Relaxed surfaces of KRbSnPbCl4Br2 (P21/m)

Miller indices refer to the conventional cell with roughly a = 8.7 Å, b = 4.3 Å, c = 16.0 Å, beta = 90.3°. A slab's termination, or an adsorbate's site, needn't be the most stable one. Unless it was free, the lattice is the bulk crystal's, which may come from another functional.

A (100) slab (8 Br, 16 Cl, 4 K, 4 Pb, 4 Rb and 4 Sn atoms), relaxed in r2SCAN+rVV10 with the first 20 atoms held:
40
Lattice="4.4583 0 0 0 16.0076 0 0 0 33.4097" pbc="T T F"
Cl 3.344 5.656 12.854
K 1.115 13.36 13.203
Pb 3.344 9.184 13.45
Br 3.344 15.949 14.002
Cl 1.115 3.14 14.179
Cl 3.344 11.354 14.913
Br 1.115 7.923 15.13
Sn 1.115 1.104 15.677
Rb 3.344 5.295 16.052
Cl 1.115 13.726 16.397
Cl 3.344 2.268 17.013
Rb 1.115 10.698 17.357
Sn 3.344 14.89 17.732
Br 3.344 8.071 18.28
Cl 1.115 4.64 18.497
Cl 3.344 12.854 19.231
Br 1.115 0.045 19.408
Pb 1.115 6.809 19.959
K 3.344 2.634 20.206
Cl 1.115 10.338 20.556
Cl 1.115 13.688 7.854
Rb 1.115 10.776 9.11
Sn 3.344 14.932 9.121
Br 3.344 8.134 9.752
Cl 1.115 4.22 10.195
Cl 3.344 12.928 10.667
Br 1.115 0.048 10.844
Pb 1.115 6.558 11.308
K 3.344 2.608 11.852
Cl 1.115 10.411 12.169
Cl 3.344 5.583 21.241
K 1.115 13.386 21.558
Pb 3.344 9.436 22.102
Br 3.344 15.946 22.566
Cl 1.115 3.066 22.742
Cl 3.344 11.774 23.214
Br 1.115 7.86 23.657
Sn 1.115 1.062 24.288
Rb 3.344 5.218 24.3
Cl 3.344 2.306 25.556

A (10-1) slab (8 Br, 16 Cl, 4 K, 4 Pb, 4 Rb and 4 Sn atoms), relaxed in r2SCAN+rVV10 with the first 14 atoms held:
40
Lattice="4.4583 0 0 0 18.1117 0 0 0 30.1097" pbc="T T F"
Sn 3.344 14.674 12.67
Cl 1.115 9.33 13.044
Cl 3.344 12.174 13.046
Cl 3.344 18.004 13.612
Pb 3.344 7.673 13.687
Rb 3.344 3.019 14.174
Br 1.115 5.774 14.584
Br 1.115 14.921 14.694
K 1.115 11.482 15.416
Cl 1.115 1.299 16.031
Cl 3.344 8.909 15.992
K 3.344 16.839 16.608
Br 3.344 13.399 17.329
Br 3.344 4.435 17.439
K 1.115 14.877 8.208
Cl 3.344 12.901 8.383
Cl 1.115 4.717 8.568
K 3.344 2.779 9.539
Br 3.344 8.373 9.633
Br 3.344 17.487 9.735
Rb 1.115 11.132 10.132
Pb 1.115 6.504 10.511
Cl 1.115 14.197 11.068
Cl 3.344 5.013 11.616
Cl 1.115 1.999 11.672
Sn 1.115 17.589 11.94
Rb 1.115 7.34 17.837
Pb 1.115 2.725 18.342
Cl 1.115 10.602 18.836
Cl 1.115 16.31 18.913
Sn 1.115 13.329 19.285
Cl 3.344 1.347 19.815
Cl 3.344 7.546 20.115
Cl 1.115 4.2 20.982
Sn 3.344 9.897 20.998
Cl 3.344 13.422 21.154
Rb 3.344 16.575 21.261
Pb 3.344 2.767 22.11
Br 1.115 9.251 22.665
Br 1.115 0.812 22.848
